Relaxed structures from a DFT study of CH3C(CH)OH adsorbed on Rh(211)

They can include metastable forms and reference structures, such as a clean host or a free molecule. Learned potentials proposed many of the starting structures, and made any amorphous part.

A slab (C3H5ORh72), relaxed in rev-vdW-DF2 with the first 36 atoms held:
81
Lattice="10.4379 0 0 -2.0876 10.227 0 0 0 25" pbc="T T F"
Rh 9.394 0.852 6
Rh 7.307 2.557 6
Rh 5.219 4.261 6
Rh 3.131 5.966 6
Rh 1.044 7.67 6
Rh -1.044 9.375 6
Rh 3.479 0 6.778
Rh 1.392 1.704 6.778
Rh -0.696 3.409 6.778
Rh 7.654 5.114 6.778
Rh 5.567 6.818 6.778
Rh 3.479 8.523 6.778
Rh 5.915 0.852 7.556
Rh 3.827 2.557 7.556
Rh 1.74 4.261 7.556
Rh -0.348 5.966 7.556
Rh 8.002 7.67 7.556
Rh 5.915 9.375 7.556
Rh 0 0 8.334
Rh 8.35 1.704 8.334
Rh 6.263 3.409 8.334
Rh 4.175 5.114 8.334
Rh 2.088 6.818 8.334
Rh 0 8.523 8.334
Rh 2.436 0.852 9.112
Rh 0.348 2.557 9.112
Rh 8.698 4.261 9.112
Rh 6.611 5.966 9.112
Rh 4.523 7.67 9.112
Rh 2.436 9.375 9.112
Rh 6.959 0 9.89
Rh 4.871 1.704 9.89
Rh 2.783 3.409 9.89
Rh 0.696 5.114 9.89
Rh -1.392 6.818 9.89
Rh 6.959 8.523 9.89
Rh 9.378 0.84 10.656
Rh 7.293 2.542 10.655
Rh 5.207 4.248 10.657
Rh 3.119 5.952 10.656
Rh 1.035 7.656 10.656
Rh -1.053 9.363 10.659
Rh 1.37 1.685 11.396
Rh 9.72 3.389 11.396
Rh 7.634 5.093 11.401
Rh 5.549 6.797 11.4
Rh 3.463 8.499 11.398
Rh 1.374 10.201 11.401
Rh 5.92 0.843 12.183
Rh 3.825 2.557 12.177
Rh 1.729 4.266 12.182
Rh -0.348 5.967 12.172
Rh 8.011 7.67 12.188
Rh 5.923 9.365 12.196
Rh 10.435 0.006 13.016
Rh 8.35 1.706 13.042
Rh 6.258 3.405 13.039
Rh 4.169 5.113 13.043
Rh 2.084 6.821 13.04
Rh -0.006 8.514 13.054
Rh 2.43 0.855 13.694
Rh 0.34 2.556 13.696
Rh 8.687 4.25 13.694
Rh 6.583 5.937 13.688
Rh 4.507 7.662 13.698
Rh 2.424 9.368 13.7
Rh 4.836 1.663 14.415
Rh 2.743 3.369 14.415
Rh 0.648 5.089 14.417
Rh 4.832 10.187 14.419
Rh 9.006 6.772 14.488
Rh 6.917 8.505 14.487
H -0.801 9.198 15.632
C 7.915 7.471 16.027
O -1.361 9.578 16.36
H 7.258 6.762 16.553
C 8.027 8.762 16.586
H 8.966 0.082 17.516
C 7.17 9.265 17.706
H 6.271 8.651 17.826
H 7.751 9.25 18.643

A slab (C3H5ORh72), relaxed in rev-vdW-DF2 with the first 36 atoms held:
81
Lattice="10.4379 0 0 -2.0876 10.227 0 0 0 25" pbc="T T F"
Rh 9.394 0.852 6
Rh 7.307 2.557 6
Rh 5.219 4.261 6
Rh 3.131 5.966 6
Rh 1.044 7.67 6
Rh -1.044 9.375 6
Rh 3.479 0 6.778
Rh 1.392 1.704 6.778
Rh -0.696 3.409 6.778
Rh 7.654 5.114 6.778
Rh 5.567 6.818 6.778
Rh 3.479 8.523 6.778
Rh 5.915 0.852 7.556
Rh 3.827 2.557 7.556
Rh 1.74 4.261 7.556
Rh -0.348 5.966 7.556
Rh 8.002 7.67 7.556
Rh 5.915 9.375 7.556
Rh 0 0 8.334
Rh 8.35 1.704 8.334
Rh 6.263 3.409 8.334
Rh 4.175 5.114 8.334
Rh 2.088 6.818 8.334
Rh 0 8.523 8.334
Rh 2.436 0.852 9.112
Rh 0.348 2.557 9.112
Rh 8.698 4.261 9.112
Rh 6.611 5.966 9.112
Rh 4.523 7.67 9.112
Rh 2.436 9.375 9.112
Rh 6.959 0 9.89
Rh 4.871 1.704 9.89
Rh 2.783 3.409 9.89
Rh 0.696 5.114 9.89
Rh -1.392 6.818 9.89
Rh 6.959 8.523 9.89
Rh 9.384 0.838 10.657
Rh 7.295 2.541 10.655
Rh 5.21 4.243 10.656
Rh 3.122 5.954 10.658
Rh 1.032 7.659 10.656
Rh -1.055 9.36 10.656
Rh 1.374 1.683 11.4
Rh 9.726 3.385 11.401
Rh 7.64 5.088 11.396
Rh 5.553 6.794 11.396
Rh 3.458 8.5 11.401
Rh 1.372 10.207 11.398
Rh 5.905 0.856 12.183
Rh 3.816 2.563 12.197
Rh 1.738 4.269 12.188
Rh -0.346 5.966 12.172
Rh 8.009 7.661 12.182
Rh 5.915 9.373 12.177
Rh 8.348 1.7 13.039
Rh 6.264 3.409 13.042
Rh 4.182 5.112 13.016
Rh 0.004 8.52 13.04
Rh -2.087 10.221 13.043
Rh 2.081 6.81 13.054
Rh 2.43 0.835 13.698
Rh 0.325 2.524 13.689
Rh 8.69 4.249 13.694
Rh 6.612 5.958 13.696
Rh 4.528 7.666 13.694
Rh 2.431 9.363 13.7
Rh 4.84 1.658 14.419
Rh 9.032 6.767 14.417
Rh 6.928 8.475 14.415
Rh 4.837 10.184 14.415
Rh 2.776 3.366 14.488
Rh 0.659 5.065 14.488
H 2.9 6.18 15.62
C 1.566 4.142 16.028
O 3.389 5.715 16.351
H 1.008 3.356 16.557
C 2.806 4.522 16.586
H 4.556 3.722 17.521
C 3.475 3.795 17.711
H 3.059 2.79 17.838
H 3.341 4.367 18.644

A slab (C3H5ORh72), relaxed in rev-vdW-DF2 with the first 36 atoms held:
81
Lattice="10.4379 0 0 -2.0876 10.227 0 0 0 25" pbc="T T F"
Rh 9.394 0.852 6
Rh 7.307 2.557 6
Rh 5.219 4.261 6
Rh 3.131 5.966 6
Rh 1.044 7.67 6
Rh -1.044 9.375 6
Rh 3.479 0 6.778
Rh 1.392 1.704 6.778
Rh -0.696 3.409 6.778
Rh 7.654 5.114 6.778
Rh 5.567 6.818 6.778
Rh 3.479 8.523 6.778
Rh 5.915 0.852 7.556
Rh 3.827 2.557 7.556
Rh 1.74 4.261 7.556
Rh -0.348 5.966 7.556
Rh 8.002 7.67 7.556
Rh 5.915 9.375 7.556
Rh 0 0 8.334
Rh 8.35 1.704 8.334
Rh 6.263 3.409 8.334
Rh 4.175 5.114 8.334
Rh 2.088 6.818 8.334
Rh 0 8.523 8.334
Rh 2.436 0.852 9.112
Rh 0.348 2.557 9.112
Rh 8.698 4.261 9.112
Rh 6.611 5.966 9.112
Rh 4.523 7.67 9.112
Rh 2.436 9.375 9.112
Rh 6.959 0 9.89
Rh 4.871 1.704 9.89
Rh 2.783 3.409 9.89
Rh 0.696 5.114 9.89
Rh -1.392 6.818 9.89
Rh 6.959 8.523 9.89
Rh 9.387 0.84 10.643
Rh 3.115 5.956 10.641
Rh 7.286 2.545 10.662
Rh 5.212 4.239 10.652
Rh 1.027 7.656 10.655
Rh -1.057 9.358 10.656
Rh 1.379 1.683 11.394
Rh 9.723 3.386 11.395
Rh 7.622 5.072 11.418
Rh 5.547 6.792 11.398
Rh 3.459 8.503 11.399
Rh 1.373 10.204 11.404
Rh 5.918 0.848 12.178
Rh 3.832 2.553 12.186
Rh 1.749 4.258 12.184
Rh -0.352 5.964 12.177
Rh 8 7.665 12.175
Rh 5.917 9.381 12.172
Rh 10.42 0.002 13.033
Rh 8.36 1.704 13.003
Rh 4.173 5.128 12.976
Rh 2.09 6.814 13.031
Rh 0.001 8.523 13.035
Rh 6.285 3.431 13.224
Rh 2.392 0.829 13.688
Rh 0.365 2.555 13.694
Rh 8.73 4.267 13.708
Rh 6.605 5.997 13.715
Rh 4.511 7.668 13.698
Rh 2.421 9.356 13.706
Rh 0.666 5.085 14.414
Rh 9.022 6.795 14.418
Rh 6.921 8.492 14.415
Rh 4.842 10.161 14.414
Rh 4.797 1.615 14.497
Rh 2.739 3.385 14.458
C 6.274 2.95 15.183
H 4.651 4.83 15.288
H 7.188 2.515 15.615
O 4.263 4.167 15.942
C 5.167 3.096 16.064
H 5.768 1.644 17.533
C 5.129 2.532 17.455
H 4.101 2.255 17.731
H 5.477 3.294 18.173

A slab (C3H5ORh72), relaxed in rev-vdW-DF2 with the first 36 atoms held:
81
Lattice="10.4379 0 0 -2.0876 10.227 0 0 0 25" pbc="T T F"
Rh 9.394 0.852 6
Rh 7.307 2.557 6
Rh 5.219 4.261 6
Rh 3.131 5.966 6
Rh 1.044 7.67 6
Rh -1.044 9.375 6
Rh 3.479 0 6.778
Rh 1.392 1.704 6.778
Rh -0.696 3.409 6.778
Rh 7.654 5.114 6.778
Rh 5.567 6.818 6.778
Rh 3.479 8.523 6.778
Rh 5.915 0.852 7.556
Rh 3.827 2.557 7.556
Rh 1.74 4.261 7.556
Rh -0.348 5.966 7.556
Rh 8.002 7.67 7.556
Rh 5.915 9.375 7.556
Rh 0 0 8.334
Rh 8.35 1.704 8.334
Rh 6.263 3.409 8.334
Rh 4.175 5.114 8.334
Rh 2.088 6.818 8.334
Rh 0 8.523 8.334
Rh 2.436 0.852 9.112
Rh 0.348 2.557 9.112
Rh 8.698 4.261 9.112
Rh 6.611 5.966 9.112
Rh 4.523 7.67 9.112
Rh 2.436 9.375 9.112
Rh 6.959 0 9.89
Rh 4.871 1.704 9.89
Rh 2.783 3.409 9.89
Rh 0.696 5.114 9.89
Rh -1.392 6.818 9.89
Rh 6.959 8.523 9.89
Rh 9.384 0.836 10.657
Rh 7.298 2.541 10.661
Rh 5.214 4.25 10.656
Rh 3.12 5.952 10.653
Rh 1.033 7.657 10.655
Rh -1.054 9.361 10.659
Rh 1.384 1.669 11.424
Rh 9.73 3.381 11.398
Rh 7.647 5.094 11.394
Rh 5.546 6.794 11.399
Rh 3.46 8.502 11.389
Rh 1.368 10.21 11.414
Rh 5.901 0.865 12.202
Rh 3.828 2.568 12.179
Rh 1.738 4.258 12.168
Rh -0.34 5.959 12.182
Rh 8.002 7.669 12.178
Rh 5.903 9.38 12.182
Rh 8.348 1.707 13.043
Rh 6.27 3.418 13.027
Rh 4.175 5.108 13.033
Rh 2.093 6.803 13.035
Rh 0.001 8.509 13.039
Rh 8.341 10.224 13.036
Rh 2.412 0.831 13.727
Rh 0.339 2.557 13.698
Rh 8.697 4.256 13.698
Rh 6.611 5.96 13.698
Rh 4.524 7.655 13.695
Rh 2.448 9.329 13.68
Rh 0.674 5.069 14.417
Rh 9.015 6.775 14.415
Rh 6.929 8.482 14.415
Rh 4.84 10.171 14.419
Rh 4.842 1.625 14.486
Rh 2.76 3.407 14.485
O 2.538 0.584 16.001
C 3.784 2.645 16.015
H 0.602 9.844 16.084
C 3.739 1.275 16.354
H 4.406 3.32 16.62
H 2.649 9.823 17.274
C 4.458 0.636 17.507
H 5.378 1.188 17.736
H 3.812 0.631 18.402

A slab (C3H5ORh72), relaxed in rev-vdW-DF2 with the first 36 atoms held:
81
Lattice="10.4379 0 0 -2.0876 10.227 0 0 0 25" pbc="T T F"
Rh 9.394 0.852 6
Rh 7.307 2.557 6
Rh 5.219 4.261 6
Rh 3.131 5.966 6
Rh 1.044 7.67 6
Rh -1.044 9.375 6
Rh 3.479 0 6.778
Rh 1.392 1.704 6.778
Rh -0.696 3.409 6.778
Rh 7.654 5.114 6.778
Rh 5.567 6.818 6.778
Rh 3.479 8.523 6.778
Rh 5.915 0.852 7.556
Rh 3.827 2.557 7.556
Rh 1.74 4.261 7.556
Rh -0.348 5.966 7.556
Rh 8.002 7.67 7.556
Rh 5.915 9.375 7.556
Rh 0 0 8.334
Rh 8.35 1.704 8.334
Rh 6.263 3.409 8.334
Rh 4.175 5.114 8.334
Rh 2.088 6.818 8.334
Rh 0 8.523 8.334
Rh 2.436 0.852 9.112
Rh 0.348 2.557 9.112
Rh 8.698 4.261 9.112
Rh 6.611 5.966 9.112
Rh 4.523 7.67 9.112
Rh 2.436 9.375 9.112
Rh 6.959 0 9.89
Rh 4.871 1.704 9.89
Rh 2.783 3.409 9.89
Rh 0.696 5.114 9.89
Rh -1.392 6.818 9.89
Rh 6.959 8.523 9.89
Rh 9.387 0.834 10.641
Rh 3.121 5.956 10.643
Rh 7.287 2.545 10.652
Rh 5.212 4.239 10.662
Rh 1.03 7.654 10.656
Rh -1.055 9.355 10.655
Rh 1.377 1.681 11.399
Rh 9.72 3.384 11.398
Rh 7.621 5.073 11.418
Rh 5.549 6.795 11.395
Rh 3.46 8.506 11.394
Rh 1.372 10.204 11.404
Rh 5.91 0.856 12.186
Rh 3.823 2.559 12.178
Rh 1.745 4.265 12.172
Rh -0.352 5.962 12.176
Rh 8.001 7.666 12.177
Rh 5.91 9.384 12.184
Rh 10.433 0.001 13.031
Rh 8.365 1.706 12.977
Rh 4.173 5.123 13.003
Rh 2.094 6.801 13.032
Rh 0 8.523 13.035
Rh 6.28 3.435 13.223
Rh 2.42 0.835 13.706
Rh 0.348 2.545 13.698
Rh 8.73 4.263 13.714
Rh 6.61 5.999 13.708
Rh 4.518 7.687 13.694
Rh 2.422 9.328 13.688
Rh 2.724 3.368 14.414
Rh 0.674 5.071 14.415
Rh 9.028 6.79 14.418
Rh 6.937 8.487 14.414
Rh 4.798 1.615 14.497
Rh 4.856 10.179 14.458
C 5.811 3.33 15.183
H 7.976 2.115 15.287
H 5.205 4.14 15.614
O 7.404 1.603 15.943
C 6.174 2.275 16.063
C 5.63 2.126 17.455
H 4.63 2.568 17.532
H 5.572 1.065 17.736
H 6.305 2.629 18.169
